Relaxed surfaces of TiCrSbO6 (Cmm2)

Miller indices refer to the conventional cell with roughly a = 6.5 Å, b = 6.4 Å, c = 9.2 Å. A slab's termination, or an adsorbate's site, needn't be the most stable one. Unless it was free, the lattice is the bulk crystal's, which may come from another functional.

A (100) slab with H2O added as an adsorbate (12 Cr, 2 H, 73 O, 12 Sb and 12 Ti atoms), relaxed in r2SCAN+U with the first 36 atoms held:
111
Lattice="11.1795 0 0 -3.7756 10.5227 0 0 0 23.8076" pbc="T T F"
O 4.261 0.931 6.095
O 1.794 2.666 6.108
O -0.723 4.437 6.128
O 7.963 6.192 6.096
O 5.496 7.928 6.108
O 2.979 9.698 6.128
Ti 3.042 1.789 7.132
Ti 6.744 7.05 7.132
O 1.832 0.195 7.274
O 6.664 1.694 7.301
O -0.592 1.886 7.276
Sb 0.548 3.543 7.317
O 4.133 3.465 7.275
O 8.055 3.672 7.3
O 1.722 5.176 7.277
O 5.534 5.456 7.275
O -0.814 6.955 7.301
O 3.11 7.147 7.276
O 7.835 8.726 7.275
Sb 4.25 8.804 7.317
O 0.578 8.933 7.3
O 5.424 10.437 7.277
Sb 5.494 0.063 7.353
Cr 8.609 1.804 7.443
Sb 9.196 5.324 7.354
Cr 1.131 7.066 7.443
Ti 11.163 0.007 7.532
Cr 6.105 3.566 7.468
Ti 3.686 5.269 7.532
Cr -1.372 8.827 7.468
O 4.257 0.932 8.653
O 1.743 2.702 8.69
O -0.702 4.422 8.677
O 7.959 6.193 8.653
O 5.445 7.964 8.69
O 2.999 9.683 8.676
O 11.128 0.046 9.392
O 8.65 1.79 9.373
O 6.102 3.571 9.37
O 3.638 5.303 9.39
O 1.145 7.063 9.357
O -1.401 8.864 9.378
Cr 4.268 0.937 10.615
O 6.257 1.089 10.631
Ti 1.85 2.628 10.618
Sb 7.363 2.686 10.632
O 3.74 2.884 10.649
Cr -0.712 4.441 10.64
Cr 7.965 6.195 10.643
O -1.228 6.355 10.628
Ti 5.56 7.907 10.641
Sb -0.147 7.971 10.607
O 1.013 9.534 10.649
Cr 2.992 9.691 10.647
O 2.267 0.787 10.68
Sb 9.898 0.906 10.705
O -0.178 2.509 10.685
O 8.488 4.267 10.651
Ti 4.937 4.411 10.651
O 1.286 4.6 10.656
O 5.951 6.022 10.651
Sb 2.385 6.19 10.655
O 3.508 7.759 10.661
O 7.439 8.13 10.662
O 4.985 9.85 10.661
Ti -2.61 9.697 10.78
O 8.603 1.804 11.933
O 6.102 3.556 11.929
O 3.639 5.3 11.922
O 1.124 7.069 11.928
O -1.359 8.819 11.934
O 11.124 0.029 11.956
O 4.309 0.941 12.639
O -0.706 4.482 12.612
O 5.455 7.937 12.622
O 2.999 9.678 12.635
O 1.797 2.742 12.664
O 7.958 6.205 12.654
Cr 8.616 1.815 13.839
Cr 6.101 3.564 13.837
Ti 3.697 5.275 13.772
Cr 1.134 7.064 13.85
Cr -1.352 8.838 13.826
O 1.903 0.22 13.923
O -0.601 1.942 13.915
Sb 0.517 3.571 13.923
Sb 5.543 0.04 13.981
Ti 3.123 1.703 13.969
O 6.665 1.69 14.021
O 8.048 3.684 13.998
Sb 9.185 5.341 13.957
O 5.535 5.451 14.041
O -0.807 6.963 14.03
O 3.116 7.144 14.03
O 7.88 8.72 14.048
Sb 4.274 8.803 13.971
O 0.603 8.939 14.004
O 5.4 10.452 13.965
O 4.105 3.456 14.053
O 1.721 5.161 14.06
Ti 11.157 0.017 14.169
Ti 6.762 7.07 14.159
O 4.256 0.931 15.167
O -0.727 4.431 15.165
O 7.957 6.197 15.22
O 5.525 7.957 15.198
O 3.015 9.677 15.199
O 1.72 2.639 15.278
H 1.222 2.022 15.846
O 0.038 0.302 15.988
H 7.398 10.107 16.627

A (100) slab with H2O added as an adsorbate (12 Cr, 2 H, 73 O, 12 Sb and 12 Ti atoms), relaxed in r2SCAN+U with the first 36 atoms held:
111
Lattice="11.1795 0 0 -3.7756 10.5227 0 0 0 23.8076" pbc="T T F"
O 4.261 0.931 6.095
O 1.794 2.666 6.108
O -0.723 4.437 6.128
O 7.963 6.192 6.096
O 5.496 7.928 6.108
O 2.979 9.698 6.128
Ti 3.042 1.789 7.132
Ti 6.744 7.05 7.132
O 1.832 0.195 7.274
O 6.664 1.694 7.301
O -0.592 1.886 7.276
Sb 0.548 3.543 7.317
O 4.133 3.465 7.275
O 8.055 3.672 7.3
O 1.722 5.176 7.277
O 5.534 5.456 7.275
O -0.814 6.955 7.301
O 3.11 7.147 7.276
O 7.835 8.726 7.275
Sb 4.25 8.804 7.317
O 0.578 8.933 7.3
O 5.424 10.437 7.277
Sb 5.494 0.063 7.353
Cr 8.609 1.804 7.443
Sb 9.196 5.324 7.354
Cr 1.131 7.066 7.443
Ti 11.163 0.007 7.532
Cr 6.105 3.566 7.468
Ti 3.686 5.269 7.532
Cr -1.372 8.827 7.468
O 4.257 0.932 8.653
O 1.743 2.702 8.69
O -0.702 4.422 8.677
O 7.959 6.193 8.653
O 5.445 7.964 8.69
O 2.999 9.683 8.676
O 11.122 0.047 9.388
O 8.627 1.805 9.367
O 6.111 3.574 9.372
O 3.641 5.312 9.389
O 1.148 7.069 9.365
O -1.357 8.832 9.377
Cr 4.265 0.937 10.648
O 6.259 1.093 10.642
Ti 1.853 2.637 10.649
O 3.744 2.883 10.636
Ti 4.927 4.401 10.641
O 1.288 4.595 10.642
O -1.223 6.352 10.646
Ti 5.559 7.893 10.645
O 7.447 8.144 10.635
Ti -2.543 9.659 10.635
O 4.991 9.862 10.643
O 2.252 0.77 10.657
Sb 9.873 0.923 10.656
O -0.188 2.498 10.666
Sb 7.357 2.695 10.655
O 8.493 4.267 10.667
Cr -0.704 4.434 10.656
O 5.956 6.028 10.657
Sb 2.385 6.19 10.664
Cr 7.969 6.197 10.653
O 3.516 7.762 10.672
Sb -0.113 7.948 10.677
O 1.017 9.531 10.674
Cr 2.999 9.697 10.651
O 11.117 0.033 11.919
O 8.62 1.796 11.945
O 6.1 3.566 11.932
O 3.64 5.281 11.906
O -1.392 8.83 11.925
O 1.135 7.038 11.954
O 4.271 0.98 12.645
O 1.763 2.727 12.626
O -0.684 4.439 12.638
O 5.484 7.99 12.613
O 3.036 9.729 12.637
O 7.967 6.21 12.659
Ti -0.005 0.018 13.774
Cr 6.117 3.575 13.84
Ti 3.694 5.273 13.755
Cr -1.37 8.838 13.825
Sb 5.492 0.081 13.927
Cr 8.622 1.819 13.866
O 3.156 7.152 13.948
O 0.574 8.977 13.892
O 1.836 0.213 14.014
O 6.679 1.693 14.043
O -0.581 1.899 14.029
Sb 0.563 3.56 13.995
O 8.07 3.686 14.001
Sb 9.211 5.345 13.956
O 5.547 5.462 14.023
O -0.82 6.979 14.006
Cr 1.149 7.098 13.965
Sb 4.272 8.811 13.968
O 4.151 3.469 14.052
O 1.754 5.184 14.083
O 7.837 8.74 14.058
O 5.419 10.452 14.069
Ti 3.051 1.806 14.175
Ti 6.754 7.056 14.177
O 4.264 0.922 15.207
O 1.799 2.667 15.209
O -0.708 4.454 15.187
O 7.963 6.192 15.217
O 5.488 7.926 15.202
O 2.92 9.612 15.184
O 1.3 7.478 15.972
H 1.927 8.243 15.982
H 1.664 6.775 16.521

A (100) slab with H2O added as an adsorbate (12 Cr, 2 H, 73 O, 12 Sb and 12 Ti atoms), relaxed in r2SCAN+U with the first 36 atoms held:
111
Lattice="11.1795 0 0 -3.7756 10.5227 0 0 0 23.8076" pbc="T T F"
O 4.261 0.931 6.095
O 1.794 2.666 6.108
O -0.723 4.437 6.128
O 7.963 6.192 6.096
O 5.496 7.928 6.108
O 2.979 9.698 6.128
Ti 3.042 1.789 7.132
Ti 6.744 7.05 7.132
O 1.832 0.195 7.274
O 6.664 1.694 7.301
O -0.592 1.886 7.276
Sb 0.548 3.543 7.317
O 4.133 3.465 7.275
O 8.055 3.672 7.3
O 1.722 5.176 7.277
O 5.534 5.456 7.275
O -0.814 6.955 7.301
O 3.11 7.147 7.276
O 7.835 8.726 7.275
Sb 4.25 8.804 7.317
O 0.578 8.933 7.3
O 5.424 10.437 7.277
Sb 5.494 0.063 7.353
Cr 8.609 1.804 7.443
Sb 9.196 5.324 7.354
Cr 1.131 7.066 7.443
Ti 11.163 0.007 7.532
Cr 6.105 3.566 7.468
Ti 3.686 5.269 7.532
Cr -1.372 8.827 7.468
O 4.257 0.932 8.653
O 1.743 2.702 8.69
O -0.702 4.422 8.677
O 7.959 6.193 8.653
O 5.445 7.964 8.69
O 2.999 9.683 8.676
O 11.129 0.043 9.387
O 8.625 1.808 9.363
O 6.109 3.576 9.375
O 3.649 5.304 9.388
O 1.143 7.071 9.365
O -1.373 8.841 9.376
Cr 4.268 0.939 10.65
Sb 9.874 0.921 10.642
O 6.26 1.093 10.641
Ti 1.854 2.631 10.644
O 3.744 2.885 10.645
O 1.289 4.598 10.641
Sb 2.392 6.184 10.643
O -1.221 6.352 10.643
Ti 5.558 7.899 10.65
O 7.443 8.141 10.649
Cr 2.997 9.694 10.649
O 4.989 9.86 10.639
O 2.257 0.77 10.669
O -0.188 2.5 10.666
Sb 7.357 2.694 10.653
O 8.493 4.268 10.665
Cr -0.705 4.435 10.653
Ti 4.933 4.404 10.653
O 5.956 6.028 10.662
Cr 7.969 6.197 10.654
O 3.512 7.759 10.662
Sb -0.131 7.961 10.663
O 1.014 9.532 10.67
Ti -2.537 9.652 10.687
O 11.105 0.033 11.91
O 8.62 1.795 11.94
O 6.103 3.567 11.935
O 3.639 5.296 11.917
O 1.141 7.044 11.93
O -1.386 8.813 11.947
O 1.765 2.732 12.623
O -0.688 4.45 12.635
O 5.46 7.981 12.621
O 3.031 9.714 12.626
O 4.284 0.978 12.655
O 7.974 6.214 12.661
Ti 11.164 0.015 13.766
Cr 6.115 3.581 13.841
Ti 3.696 5.28 13.771
Cr 1.146 7.069 13.841
Sb 5.505 0.07 13.932
O 1.826 0.248 13.941
Cr 8.614 1.819 13.863
Cr -1.353 8.86 13.94
O 0.622 8.936 13.91
O 6.66 1.708 14.043
O -0.591 1.905 14.02
Sb 0.55 3.556 13.988
O 8.065 3.69 14.003
Sb 9.208 5.345 13.959
O 5.543 5.471 14.026
O 3.125 7.154 14.015
Sb 4.261 8.818 13.988
O 7.828 8.753 14.041
O 5.423 10.456 14.046
Ti 3.035 1.811 14.146
O 4.149 3.468 14.067
O 1.735 5.181 14.053
O -0.787 6.963 14.055
Ti 6.757 7.074 14.176
O 4.2 0.834 15.218
O 1.798 2.664 15.195
O -0.72 4.439 15.188
O 7.975 6.213 15.22
O 5.495 7.933 15.204
O 2.971 9.695 15.177
O -1.211 9.196 15.964
H -0.562 9.937 16.011
H -0.869 8.461 16.485

A (100) slab with NH3 added as an adsorbate (12 Cr, 3 H, 1 N, 72 O, 12 Sb and 12 Ti atoms), relaxed in r2SCAN+U with the first 36 atoms held:
112
Lattice="11.1795 0 0 -3.7756 10.5227 0 0 0 23.8076" pbc="T T F"
O 4.261 0.931 6.095
O 1.794 2.666 6.108
O -0.723 4.437 6.128
O 7.963 6.192 6.096
O 5.496 7.928 6.108
O 2.979 9.698 6.128
Ti 3.042 1.789 7.132
Ti 6.744 7.05 7.132
O 1.832 0.195 7.274
O 6.664 1.694 7.301
O -0.592 1.886 7.276
Sb 0.548 3.543 7.317
O 4.133 3.465 7.275
O 8.055 3.672 7.3
O 1.722 5.176 7.277
O 5.534 5.456 7.275
O -0.814 6.955 7.301
O 3.11 7.147 7.276
O 7.835 8.726 7.275
Sb 4.25 8.804 7.317
O 0.578 8.933 7.3
O 5.424 10.437 7.277
Sb 5.494 0.063 7.353
Cr 8.609 1.804 7.443
Sb 9.196 5.324 7.354
Cr 1.131 7.066 7.443
Ti 11.163 0.007 7.532
Cr 6.105 3.566 7.468
Ti 3.686 5.269 7.532
Cr -1.372 8.827 7.468
O 4.257 0.932 8.653
O 1.743 2.702 8.69
O -0.702 4.422 8.677
O 7.959 6.193 8.653
O 5.445 7.964 8.69
O 2.999 9.683 8.676
O 11.114 0.048 9.39
O 8.623 1.802 9.363
O 6.118 3.564 9.376
O 3.642 5.304 9.387
O 1.146 7.063 9.367
O -1.369 8.832 9.372
Ti 1.852 2.628 10.648
O 3.742 2.881 10.644
Ti 4.934 4.394 10.633
O 5.954 6.027 10.65
O -1.221 6.352 10.649
Ti 5.554 7.894 10.649
O 7.444 8.142 10.645
Ti -2.553 9.662 10.638
O 2.253 0.765 10.651
Cr 4.265 0.933 10.652
Sb 9.858 0.929 10.668
O 6.253 1.087 10.651
O -0.187 2.498 10.662
Sb 7.366 2.682 10.675
O 8.492 4.268 10.666
Cr -0.707 4.431 10.654
O 1.287 4.597 10.651
Sb 2.393 6.181 10.655
Cr 7.965 6.194 10.65
O 3.511 7.757 10.661
Sb -0.124 7.953 10.655
O 1.012 9.526 10.663
Cr 2.995 9.692 10.654
O 4.988 9.853 10.651
O 11.124 0.03 11.906
O 6.094 3.571 11.924
O 3.643 5.297 11.917
O 1.143 7.058 11.944
O -1.378 8.83 11.93
O 8.618 1.792 11.956
O 1.763 2.711 12.62
O -0.688 4.439 12.638
O 5.455 7.964 12.623
O 3.005 9.688 12.637
O 4.256 0.941 12.658
O 7.964 6.214 12.654
Ti 11.17 0.006 13.755
Cr 6.1 3.575 13.819
Ti 3.689 5.272 13.769
Cr -1.366 8.829 13.837
Sb 9.192 5.329 13.943
Cr 1.136 7.07 13.864
Sb 5.498 0.074 13.95
O 1.844 0.194 14.033
O 6.641 1.712 14.017
Cr 8.617 1.81 13.999
O -0.555 1.877 14.009
Sb 0.558 3.542 13.982
O 4.13 3.472 14.046
O 8.04 3.701 13.984
O 5.533 5.467 14.029
O -0.806 6.952 14.026
O 3.112 7.154 14.039
O 7.847 8.724 14.044
Sb 4.259 8.808 13.988
O 0.587 8.938 14.011
O 5.454 10.42 14.042
O 1.719 5.182 14.05
Ti 3.043 1.788 14.178
Ti 6.748 7.057 14.177
O 4.26 0.928 15.221
O 1.793 2.668 15.209
O -0.747 4.401 15.187
O 7.966 6.192 15.218
O 5.497 7.929 15.211
O 2.999 9.722 15.185
N 8.705 1.932 16.061
H 9.201 2.802 16.267
H 9.217 1.161 16.47
H 7.786 1.949 16.49

A (100) slab with NH3 added as an adsorbate (12 Cr, 3 H, 1 N, 72 O, 12 Sb and 12 Ti atoms), relaxed in r2SCAN+U with the first 36 atoms held:
112
Lattice="11.1795 0 0 -3.7756 10.5227 0 0 0 23.8076" pbc="T T F"
O 4.261 0.931 6.095
O 1.794 2.666 6.108
O -0.723 4.437 6.128
O 7.963 6.192 6.096
O 5.496 7.928 6.108
O 2.979 9.698 6.128
Ti 3.042 1.789 7.132
Ti 6.744 7.05 7.132
O 1.832 0.195 7.274
O 6.664 1.694 7.301
O -0.592 1.886 7.276
Sb 0.548 3.543 7.317
O 4.133 3.465 7.275
O 8.055 3.672 7.3
O 1.722 5.176 7.277
O 5.534 5.456 7.275
O -0.814 6.955 7.301
O 3.11 7.147 7.276
O 7.835 8.726 7.275
Sb 4.25 8.804 7.317
O 0.578 8.933 7.3
O 5.424 10.437 7.277
Sb 5.494 0.063 7.353
Cr 8.609 1.804 7.443
Sb 9.196 5.324 7.354
Cr 1.131 7.066 7.443
Ti 11.163 0.007 7.532
Cr 6.105 3.566 7.468
Ti 3.686 5.269 7.532
Cr -1.372 8.827 7.468
O 4.257 0.932 8.653
O 1.743 2.702 8.69
O -0.702 4.422 8.677
O 7.959 6.193 8.653
O 5.445 7.964 8.69
O 2.999 9.683 8.676
O 11.114 0.047 9.39
O 8.623 1.801 9.362
O 6.117 3.563 9.376
O 3.642 5.303 9.387
O 1.145 7.061 9.366
O -1.37 8.831 9.372
Ti 1.852 2.629 10.648
O 3.742 2.881 10.644
Ti 4.934 4.395 10.633
O 5.954 6.027 10.65
Ti 5.555 7.894 10.649
O 7.444 8.142 10.645
Ti -2.553 9.662 10.639
O 2.253 0.764 10.651
Cr 4.264 0.933 10.652
Sb 9.858 0.929 10.667
O 6.253 1.087 10.652
O -0.187 2.498 10.661
Sb 7.366 2.682 10.674
O 8.492 4.268 10.665
Cr -0.708 4.43 10.654
O 1.287 4.597 10.652
Sb 2.393 6.181 10.654
Cr 7.965 6.193 10.651
O -1.221 6.351 10.65
O 3.511 7.757 10.659
Sb -0.124 7.953 10.655
O 1.012 9.526 10.661
Cr 2.994 9.692 10.654
O 4.988 9.853 10.652
O 11.125 0.032 11.906
O 6.094 3.571 11.923
O 3.643 5.298 11.917
O 1.143 7.058 11.944
O -1.378 8.83 11.931
O 8.619 1.792 11.954
O 1.761 2.709 12.62
O -0.688 4.437 12.638
O 5.455 7.964 12.623
O 3.005 9.687 12.637
O 4.256 0.939 12.658
O 7.963 6.214 12.654
Ti 11.171 0.009 13.754
Cr 6.1 3.576 13.819
Ti 3.69 5.273 13.77
Cr -1.367 8.83 13.837
Sb 9.192 5.329 13.944
Cr 1.136 7.07 13.864
Sb 5.499 0.074 13.951
O 1.845 0.194 14.034
O 6.64 1.712 14.012
Cr 8.616 1.81 13.997
O -0.556 1.876 14.014
Sb 0.558 3.542 13.982
O 4.13 3.472 14.044
O 8.04 3.701 13.981
O 1.719 5.182 14.049
O 5.533 5.467 14.03
O -0.807 6.952 14.025
O 3.112 7.155 14.038
O 7.847 8.725 14.044
Sb 4.26 8.808 13.987
O 0.588 8.939 14.012
O 5.454 10.42 14.04
Ti 3.044 1.789 14.178
Ti 6.75 7.059 14.177
O 4.262 0.93 15.221
O 1.795 2.669 15.209
O -0.749 4.396 15.187
O 7.967 6.193 15.218
O 5.498 7.928 15.21
O 3.001 9.724 15.185
N 8.677 1.911 16.059
H 9.221 2.741 16.296
H 9.112 1.092 16.471
H 7.746 1.989 16.453

A (100) slab with NH3 added as an adsorbate (12 Cr, 3 H, 1 N, 72 O, 12 Sb and 12 Ti atoms), relaxed in r2SCAN+U with the first 36 atoms held:
112
Lattice="11.1795 0 0 -3.7756 10.5227 0 0 0 23.8076" pbc="T T F"
O 4.261 0.931 6.095
O 1.794 2.666 6.108
O -0.723 4.437 6.128
O 7.963 6.192 6.096
O 5.496 7.928 6.108
O 2.979 9.698 6.128
Ti 3.042 1.789 7.132
Ti 6.744 7.05 7.132
O 1.832 0.195 7.274
O 6.664 1.694 7.301
O -0.592 1.886 7.276
Sb 0.548 3.543 7.317
O 4.133 3.465 7.275
O 8.055 3.672 7.3
O 1.722 5.176 7.277
O 5.534 5.456 7.275
O -0.814 6.955 7.301
O 3.11 7.147 7.276
O 7.835 8.726 7.275
Sb 4.25 8.804 7.317
O 0.578 8.933 7.3
O 5.424 10.437 7.277
Sb 5.494 0.063 7.353
Cr 8.609 1.804 7.443
Sb 9.196 5.324 7.354
Cr 1.131 7.066 7.443
Ti 11.163 0.007 7.532
Cr 6.105 3.566 7.468
Ti 3.686 5.269 7.532
Cr -1.372 8.827 7.468
O 4.257 0.932 8.653
O 1.743 2.702 8.69
O -0.702 4.422 8.677
O 7.959 6.193 8.653
O 5.445 7.964 8.69
O 2.999 9.683 8.676
O 11.126 0.037 9.385
O 8.62 1.801 9.363
O 6.105 3.57 9.375
O 3.645 5.3 9.388
O 1.137 7.066 9.366
O -1.374 8.834 9.374
Sb 9.874 0.917 10.638
O 6.257 1.09 10.65
Ti 1.851 2.626 10.646
O 1.287 4.595 10.65
Sb 2.389 6.183 10.642
Ti 5.556 7.894 10.647
O 4.988 9.856 10.649
O 2.255 0.768 10.66
Cr 4.264 0.933 10.652
O -0.19 2.497 10.656
Sb 7.355 2.69 10.654
O 3.742 2.882 10.652
O 8.49 4.264 10.66
Cr -0.707 4.43 10.653
Ti 4.929 4.399 10.652
O 5.953 6.025 10.656
Cr 7.966 6.193 10.654
O -1.223 6.349 10.653
O 3.511 7.757 10.656
Sb -0.135 7.959 10.669
O 7.44 8.138 10.654
O 1.013 9.528 10.664
Ti -2.531 9.646 10.686
Cr 2.994 9.69 10.652
O 11.114 0.039 11.907
O 8.623 1.794 11.937
O 6.103 3.567 11.934
O 3.64 5.3 11.916
O 1.146 7.053 11.931
O -1.381 8.827 11.949
O 1.752 2.71 12.625
O -0.697 4.424 12.634
O 5.452 7.967 12.624
O 3.013 9.695 12.632
O 4.263 0.95 12.658
O 7.959 6.2 12.659
Ti 11.157 0.017 13.757
Cr 6.107 3.572 13.839
Ti 3.69 5.272 13.769
Cr 1.143 7.064 13.841
Sb 5.496 0.063 13.946
Cr 8.607 1.811 13.859
O 1.812 0.23 14.019
O 6.659 1.699 14.022
O -0.597 1.896 14.033
Sb 0.55 3.546 13.993
O 4.139 3.465 14.049
O 8.057 3.682 14.01
O 1.73 5.175 14.039
Sb 9.203 5.332 13.951
O 5.539 5.46 14.039
O -0.789 6.938 14.009
O 3.12 7.148 14.03
O 7.806 8.747 14.047
Cr -1.369 8.835 13.976
Sb 4.255 8.809 13.992
O 0.611 8.927 13.978
O 5.419 10.447 14.039
Ti 3.035 1.796 14.162
Ti 6.745 7.062 14.169
O 4.231 0.885 15.22
O 1.798 2.671 15.208
O -0.722 4.436 15.188
O 7.983 6.221 15.217
O 5.493 7.926 15.21
O 2.98 9.701 15.184
N -1.294 8.922 16.048
H -0.692 9.709 16.29
H -0.903 8.069 16.431
H -2.207 9.051 16.47

A (100) slab (12 Cr, 72 O, 12 Sb and 12 Ti atoms), relaxed in r2SCAN+U with the first 36 atoms held:
108
Lattice="11.1795 0 0 -3.7756 10.5227 0 0 0 23.8076" pbc="T T F"
O 4.261 0.931 6.095
O 1.794 2.666 6.108
O -0.723 4.437 6.128
O 7.963 6.192 6.096
O 5.496 7.928 6.108
O 2.979 9.698 6.128
Ti 3.042 1.789 7.132
Ti 6.744 7.05 7.132
O 1.832 0.195 7.274
O 6.664 1.694 7.301
O -0.592 1.886 7.276
Sb 0.548 3.543 7.317
O 4.133 3.465 7.275
O 8.055 3.672 7.3
O 1.722 5.176 7.277
O 5.534 5.456 7.275
O -0.814 6.955 7.301
O 3.11 7.147 7.276
O 7.835 8.726 7.275
Sb 4.25 8.804 7.317
O 0.578 8.933 7.3
O 5.424 10.437 7.277
Sb 5.494 0.063 7.353
Cr 8.609 1.804 7.443
Sb 9.196 5.324 7.354
Cr 1.131 7.066 7.443
Ti 11.163 0.007 7.532
Cr 6.105 3.566 7.468
Ti 3.686 5.269 7.532
Cr -1.372 8.827 7.468
O 4.257 0.932 8.653
O 1.743 2.702 8.69
O -0.702 4.422 8.677
O 7.959 6.193 8.653
O 5.445 7.964 8.69
O 2.999 9.683 8.676
O 11.121 0.039 9.39
O 8.621 1.799 9.365
O 6.104 3.57 9.375
O 3.643 5.301 9.39
O 1.144 7.06 9.365
O -1.374 8.832 9.375
O 6.255 1.089 10.65
O -1.222 6.35 10.65
O 2.252 0.763 10.655
Cr 4.263 0.931 10.653
Sb 9.869 0.919 10.653
O -0.192 2.495 10.655
Ti 1.851 2.629 10.654
Sb 7.353 2.69 10.653
O 3.742 2.88 10.652
O 8.489 4.264 10.658
Cr -0.709 4.429 10.653
Ti 4.927 4.397 10.654
O 1.286 4.596 10.652
O 5.954 6.025 10.655
Sb 2.391 6.181 10.653
Cr 7.965 6.192 10.654
O 3.509 7.757 10.655
Ti 5.553 7.89 10.653
Sb -0.125 7.951 10.653
O 7.443 8.141 10.652
O 1.012 9.525 10.657
Ti -2.551 9.659 10.654
Cr 2.993 9.69 10.653
O 4.988 9.857 10.652
O 11.119 0.038 11.918
O 8.619 1.796 11.942
O 6.102 3.567 11.933
O 3.642 5.299 11.918
O 1.142 7.058 11.942
O -1.376 8.828 11.933
O 1.745 2.705 12.617
O -0.699 4.427 12.631
O 5.447 7.967 12.617
O 3.003 9.688 12.631
O 4.26 0.937 12.654
O 7.962 6.198 12.654
Ti 11.165 0.009 13.775
Cr 6.106 3.568 13.839
Ti 3.687 5.27 13.775
Cr -1.371 8.829 13.839
Cr 8.61 1.806 13.864
Cr 1.132 7.068 13.864
Sb 5.495 0.065 13.953
O 1.834 0.197 14.03
O 6.665 1.697 14.01
O -0.591 1.888 14.028
Sb 0.549 3.545 13.99
O 4.134 3.467 14.035
O 8.057 3.675 14.003
O 1.724 5.178 14.032
Sb 9.197 5.327 13.953
O 5.536 5.459 14.029
O -0.812 6.958 14.01
O 3.111 7.15 14.029
O 7.837 8.728 14.035
Sb 4.251 8.807 13.99
O 0.58 8.936 14.004
O 5.426 10.44 14.032
Ti 3.043 1.79 14.175
Ti 6.745 7.052 14.175
O 4.262 0.932 15.212
O 1.794 2.668 15.199
O -0.722 4.437 15.179
O 7.963 6.192 15.212
O 5.496 7.929 15.199
O 2.98 9.7 15.179
